Relaxed structures: C2/c SrAl4O7(110) on Fm-3m MnSe(100)

2 cells of SrAl4O7(110) on 3 of MnSe(100), with [1-12] along [01-3]; the film is strained by +3.5% and −1.0% in the plane and −0.7% along its normal. The learned potential PET-MAD placed the film on the substrate, for up to three pairs of terminations. DFT then relaxed up to 6 Å on each side of the interface, with the rest of the substrate held and the rest of the film rigid, and the same atoms of each slab alone.

The interface (48 Al, 54 Mn, 84 O, 54 Se and 12 Sr atoms), relaxed in r2SCAN+rVV10:
252
Lattice="3.8196 7.63 0 -7.6391 7.63 0 0 0 57.6" pbc="T T F"
Se -1.912 5.695 6.502
Se 1.908 5.695 6.502
Se -5.731 9.511 6.502
Se -1.911 9.511 6.502
Se 1.908 9.511 6.502
Se -1.912 13.325 6.502
Mn -0.002 3.79 6.725
Mn -3.822 7.606 6.725
Mn -0.003 7.606 6.725
Mn -3.822 11.42 6.725
Mn -0.002 11.42 6.725
Mn -3.822 15.236 6.725
Mn -1.909 5.696 9.254
Mn 1.91 5.696 9.254
Mn -5.729 9.511 9.253
Mn -1.909 9.511 9.253
Mn 1.91 9.511 9.253
Mn -1.909 13.326 9.254
Se 0 3.786 9.362
Se -3.82 7.6 9.362
Se 0 7.6 9.362
Se -3.82 11.416 9.362
Se 0 11.416 9.362
Se -3.82 15.23 9.362
Mn 0 3.788 12.069
Se -1.91 5.695 12.069
Se 1.91 5.695 12.069
Mn -3.82 7.603 12.069
Mn 0 7.603 12.069
Se -5.729 9.51 12.069
Se -1.91 9.51 12.069
Se 1.91 9.51 12.069
Mn -3.82 11.417 12.069
Mn 0 11.417 12.069
Se -1.91 13.325 12.069
Mn -3.82 15.232 12.069
Se 0 3.792 14.768
Mn -1.91 5.7 14.768
Mn 1.91 5.7 14.768
Se -3.82 7.607 14.768
Se 0 7.607 14.768
Mn -5.729 9.515 14.768
Mn -1.91 9.515 14.768
Mn 1.91 9.515 14.768
Se -3.82 11.422 14.768
Se 0 11.422 14.768
Mn -1.91 13.33 14.768
Se -3.82 15.237 14.768
Mn 0 3.797 17.467
Se -1.91 5.704 17.467
Se 1.91 5.704 17.467
Mn -3.82 7.612 17.467
Mn 0 7.612 17.467
Se -5.729 9.519 17.467
Se -1.91 9.519 17.467
Se 1.91 9.519 17.467
Mn -3.82 11.427 17.467
Mn 0 11.427 17.467
Se -1.91 13.334 17.467
Mn -3.82 15.242 17.467
Se 0 3.801 20.166
Mn -1.91 5.709 20.166
Mn 1.91 5.709 20.166
Se -3.82 7.616 20.166
Se 0 7.616 20.166
Mn -5.729 9.524 20.166
Mn -1.91 9.524 20.166
Mn 1.91 9.524 20.166
Se -3.82 11.431 20.166
Se 0 11.431 20.166
Mn -1.91 13.339 20.166
Se -3.82 15.246 20.166
Mn 0 3.806 22.866
Se -1.91 5.713 22.866
Se 1.91 5.713 22.866
Mn -3.82 7.621 22.866
Mn 0 7.621 22.866
Se -5.729 9.528 22.866
Se -1.91 9.528 22.866
Se 1.91 9.528 22.866
Mn -3.82 11.436 22.866
Mn 0 11.436 22.866
Se -1.91 13.343 22.866
Mn -3.82 15.251 22.866
Se -3.798 7.628 25.434
Mn -1.871 5.692 25.492
Se 3.813 7.624 25.546
Mn 1.929 5.754 25.566
Se 0.002 7.569 25.633
Mn -5.785 9.549 25.598
Mn -1.865 9.486 25.617
Se -3.819 11.448 25.581
Se 0.017 11.409 25.627
Mn -1.963 13.374 25.589
Se -0.008 3.844 25.719
Mn 1.926 9.461 25.683
Mn -3.909 7.742 27.911
Se -5.664 5.86 28.238
Se -5.615 9.701 28.25
Mn -3.575 11.518 28.202
Se -2.07 5.834 28.295
Mn -0.179 11.294 28.253
Se -1.959 9.424 28.369
Se 1.944 9.405 28.41
Mn -0.133 3.807 28.546
Se 1.897 5.704 28.631
Mn -0.066 7.602 28.932
Mn -7.255 7.871 29.075
O -3.309 11.688 30.417
Al -2.545 4.983 30.456
O -1.057 4.062 30.596
O -0.155 11.571 30.593
Al -4.844 12.502 30.682
O -0.253 7.751 30.878
O -6.515 8.01 30.89
Sr -4.428 9.366 31.236
O 1.75 3.693 31.399
Al -1.794 11.671 31.381
Sr 1.298 9.512 31.487
O -2.601 6.19 31.742
Al 0.113 3.956 31.908
O 3.04 6.151 31.858
Al -6.808 6.916 32.181
Al -0.97 6.921 32.203
O -5.495 5.634 32.268
O -2.098 10.316 32.45
O 0.172 5.59 32.659
O -0.545 2.672 32.847
Al -3.925 6.26 32.984
Al 1.792 6.261 33.143
O -4.291 7.937 33.281
O 1.474 7.944 33.386
O -1.404 7.711 33.692
O -7.091 7.617 33.757
Al -1.744 9.405 33.889
Al 0.136 1.653 34.053
O -3.405 5.315 34.332
O 2.379 5.312 34.443
O -5.887 9.97 34.524
O -0.119 10.017 34.479
Al -4.627 8.711 34.816
Al 1.104 8.744 34.875
O -3.017 9.495 35.193
Al 1.845 3.939 35.333
Al -3.886 3.973 35.314
O -1.086 1.732 35.375
Sr -1.402 6.181 35.766
Sr -3.312 13.811 35.766
O 0.244 4.177 36.019
O -1.666 11.807 36.019
O -5.182 7.781 36.171
O 0.547 7.781 36.171
Al -1.016 3.057 36.563
O -2.619 3.789 36.553
Al -2.926 10.687 36.563
O -4.529 11.419 36.553
Al -4.642 7.309 37.744
Al 1.087 7.309 37.744
O -3.039 6.577 37.755
O 2.691 6.577 37.755
O -0.476 2.585 38.136
O -2.386 10.215 38.136
O -5.902 6.189 38.289
O -0.173 6.189 38.289
Sr 1.473 4.185 38.542
Sr -0.437 11.815 38.542
Al -1.774 6.414 38.987
O -4.551 8.578 39.01
O 1.178 8.578 39.01
Al -3.683 14.044 38.987
Al -1.023 1.643 39.471
Al -2.933 9.273 39.471
O -7.413 8.012 39.797
O -1.683 8.012 39.797
O -2.304 5.07 39.935
O -4.213 12.7 39.935
Al -5.794 8.668 40.315
Al -0.065 8.668 40.315
O -6.157 10.348 40.583
O -0.427 10.348 40.583
O -1.381 2.429 40.98
O -3.291 10.059 40.98
Al -1.743 4.109 41.25
Al -3.652 11.739 41.25
O -5.233 7.707 41.629
O 0.496 7.707 41.629
O -0.124 4.765 41.767
O -2.034 12.395 41.767
Al 1.125 3.504 42.093
Al -0.784 11.134 42.093
O -2.986 4.199 42.554
Al -5.763 6.363 42.577
Al -0.034 6.363 42.577
O -4.895 11.829 42.554
Sr -3.281 8.592 43.022
Sr 2.448 8.592 43.022
O -1.635 6.588 43.275
O -3.545 14.218 43.275
O 0.578 2.562 43.427
O -1.332 10.192 43.427
Al -2.895 5.468 43.819
O -4.498 6.2 43.809
O 1.231 6.2 43.809
Al -4.805 13.098 43.819
O -4.917 8.988 45.011
O 0.812 8.988 45.011
Al -6.521 9.72 45
Al -0.792 9.72 45
O -2.355 4.996 45.393
O -4.265 12.626 45.393
O -0.142 0.97 45.545
O -2.051 8.6 45.545
Sr -6.135 6.596 45.798
Sr -0.406 6.596 45.798
Al -3.65 8.837 46.243
Al 2.079 8.837 46.243
O 1.2 3.353 46.272
O -0.71 10.983 46.272
Al -2.912 4.05 46.718
Al -4.821 11.68 46.718
O -1.658 2.802 47.044
O -3.567 10.431 47.044
O -4.184 7.512 47.217
O 1.546 7.512 47.217
Al -0.047 3.458 47.589
Al -1.957 11.088 47.589
O -0.413 5.149 47.821
O -2.323 12.779 47.821
O -3.285 4.847 48.215
O -5.195 12.477 48.215
Al -3.612 6.519 48.494
Al 2.117 6.519 48.494
O 0.503 2.48 48.898
O -1.407 10.11 48.898
O -2.043 7.184 49.14
O -3.953 14.814 49.14
Al -0.856 5.785 49.404
Al -2.766 13.415 49.404
O -4.898 6.556 49.809
O 0.831 6.556 49.809
Al -0.066 1.2 49.919
Al -1.975 8.83 49.919
Sr -3.294 3.564 50.351
Sr -5.203 11.194 50.351
O -3.603 9.054 50.545
O 2.126 9.054 50.545
O -1.366 4.755 50.632
O -3.276 12.385 50.632
Al -4.932 8.031 50.69
Al 0.797 8.031 50.69
O -6.387 8.764 51.093
O -0.658 8.764 51.093

The strained slab of C2/c SrAl4O7(110) alone (48 Al, 84 O and 12 Sr atoms), relaxed in r2SCAN+rVV10:
144
Lattice="3.8196 7.63 0 -7.6391 7.63 0 0 0 34.56" pbc="T T F"
O -1.16 4.023 6.972
O -3.069 11.653 6.972
Al -2.612 4.743 7.39
O -6.163 8.001 7.428
O -0.434 8.002 7.429
Al -4.522 12.373 7.39
O 1.784 3.726 7.515
O -0.126 11.357 7.515
Sr -4.268 9.225 7.719
Sr 1.461 9.225 7.719
Al 0.156 3.951 8.147
Al -1.753 11.581 8.147
O -2.644 6.223 8.258
O 3.086 6.222 8.258
Al -6.686 6.99 8.664
Al -0.956 6.99 8.664
O -5.5 5.595 8.932
O 0.23 5.595 8.932
O -0.408 2.671 9.171
O -2.318 10.301 9.171
Al -3.93 6.266 9.57
Al 1.8 6.266 9.57
O -4.254 7.938 9.845
O 1.475 7.938 9.845
O -7.125 7.63 10.24
O -1.395 7.63 10.24
Al 0.149 1.69 10.475
Al -1.76 9.32 10.475
O -3.353 5.268 10.842
O 2.376 5.268 10.842
O -5.878 9.979 11.013
O -0.149 9.979 11.013
Al -4.625 8.732 11.346
Al 1.105 8.732 11.346
O -1.095 1.793 11.792
Al -3.887 3.942 11.819
Al 1.843 3.942 11.819
O -3.005 9.423 11.792
Sr -1.402 6.182 12.264
Sr -3.311 13.812 12.264
O 0.245 4.178 12.517
O -1.665 11.808 12.517
O -5.182 7.782 12.669
O 0.548 7.782 12.669
Al -1.015 3.058 13.061
O -2.619 3.79 13.051
Al -2.925 10.688 13.061
O -4.529 11.42 13.051
Al -4.642 7.31 14.242
Al 1.088 7.31 14.242
O -3.038 6.578 14.253
O 2.692 6.578 14.253
O -0.475 2.586 14.635
O -2.385 10.216 14.635
O -5.901 6.19 14.787
O -0.172 6.19 14.787
Sr 1.474 4.186 15.04
Sr -0.436 11.816 15.04
Al -1.773 6.415 15.485
O -4.551 8.578 15.508
O 1.179 8.578 15.508
Al -3.683 14.045 15.485
Al -1.022 1.644 15.969
Al -2.932 9.274 15.969
O -7.412 8.013 16.295
O -1.683 8.013 16.295
O -2.303 5.071 16.433
O -4.213 12.701 16.433
Al -5.794 8.669 16.813
Al -0.064 8.669 16.813
O -6.156 10.349 17.081
O -0.427 10.349 17.081
O -1.38 2.43 17.478
O -3.29 10.06 17.478
Al -1.742 4.11 17.747
Al -3.652 11.74 17.747
O -5.233 7.708 18.127
O 0.497 7.708 18.127
O -0.124 4.765 18.265
O -2.033 12.395 18.265
Al 1.126 3.505 18.591
Al -0.784 11.135 18.591
O -2.985 4.2 19.052
Al -5.763 6.364 19.075
Al -0.033 6.364 19.075
O -4.895 11.83 19.052
Sr -3.281 8.593 19.52
Sr 2.449 8.593 19.52
O -1.634 6.589 19.773
O -3.544 14.219 19.773
O 0.578 2.562 19.925
O -1.331 10.193 19.925
Al -2.894 5.469 20.317
O -4.498 6.201 20.307
O 1.232 6.201 20.307
Al -4.804 13.099 20.317
O -4.917 8.989 21.509
O 0.813 8.989 21.509
Al -6.521 9.721 21.498
Al -0.791 9.721 21.498
O -2.354 4.997 21.891
O -4.264 12.627 21.891
O -0.141 0.97 22.043
O -2.051 8.6 22.043
Sr -6.135 6.597 22.296
Sr -0.405 6.597 22.296
Al -3.649 8.838 22.741
Al 2.08 8.838 22.741
O 1.2 3.354 22.77
O -0.709 10.983 22.77
Al -2.911 4.051 23.216
Al -4.821 11.681 23.216
O -1.657 2.802 23.543
O -3.567 10.432 23.543
O -4.183 7.513 23.715
O 1.547 7.513 23.715
Al -0.047 3.459 24.087
Al -1.957 11.089 24.087
O -0.412 5.15 24.319
O -2.322 12.78 24.319
O -3.284 4.848 24.713
O -5.194 12.478 24.713
Al -3.611 6.52 24.991
Al 2.118 6.52 24.991
O 0.503 2.481 25.396
O -1.407 10.111 25.396
O -2.043 7.184 25.638
O -3.952 14.814 25.638
Al -0.855 5.786 25.902
Al -2.765 13.416 25.902
O -4.897 6.557 26.307
O 0.832 6.557 26.307
Al -0.065 1.201 26.417
Al -1.975 8.831 26.417
Sr -3.293 3.565 26.849
Sr -5.203 11.195 26.849
O -3.603 9.055 27.043
O 2.127 9.055 27.043
O -1.366 4.756 27.13
O -3.276 12.386 27.13
Al -4.931 8.032 27.188
Al 0.798 8.032 27.188
O -6.387 8.764 27.591
O -0.657 8.764 27.591
